Relaxed surfaces of Sr5TeO4 (Cmcm)

Miller indices refer to the conventional cell with roughly a = 5.0 Å, b = 33.9 Å, c = 5.0 Å. A slab's termination, or an adsorbate's site, needn't be the most stable one. Unless it was free, the lattice is the bulk crystal's, which may come from another functional.

A (010) slab (8 O, 10 Sr and 2 Te atoms), relaxed in r2SCAN with the first 8 atoms held:
20
Lattice="4.9798 0 0 0 5.0131 0 0 0 30.4487" pbc="T T F"
O 2.49 3.76 13.526
Sr 2.49 1.253 13.577
Sr 0 3.76 13.596
O 0 1.253 13.754
O 0 3.76 15.937
Sr 0 1.253 16.353
Sr 2.49 3.76 16.413
O 2.49 1.253 16.871
Sr 0 3.76 8.346
Sr 2.49 1.253 8.366
O 2.49 3.76 8.405
O 0 1.253 8.461
O 0 3.76 10.856
Sr 0 1.253 10.971
O 2.49 1.253 11.005
Sr 2.49 3.76 10.959
Te 0 3.76 19.315
Sr 2.49 1.253 19.393
Sr 0 3.76 22.585
Te 2.49 1.253 22.735

A (010) slab (8 O, 10 Sr and 2 Te atoms), relaxed in r2SCAN:
20
Lattice="4.9798 0 0 0 5.0131 0 0 0 29.5773" pbc="T T F"
Te 0 1.253 7.656
Sr 2.49 3.76 7.736
O 2.49 3.76 10.153
Sr 2.49 1.253 10.625
Sr 0 3.76 10.705
O 0 1.253 11.135
O 0 3.76 13.306
Sr 0 1.253 13.471
Sr 2.49 3.76 13.502
O 2.49 1.253 13.559
O 2.49 3.76 16.019
Sr 2.49 1.253 16.075
Sr 0 3.76 16.106
O 0 1.253 16.272
O 0 3.76 18.443
Sr 0 1.253 18.872
Sr 2.49 3.76 18.952
O 2.49 1.253 19.424
Sr 2.49 1.253 21.841
Te 0 3.76 21.922
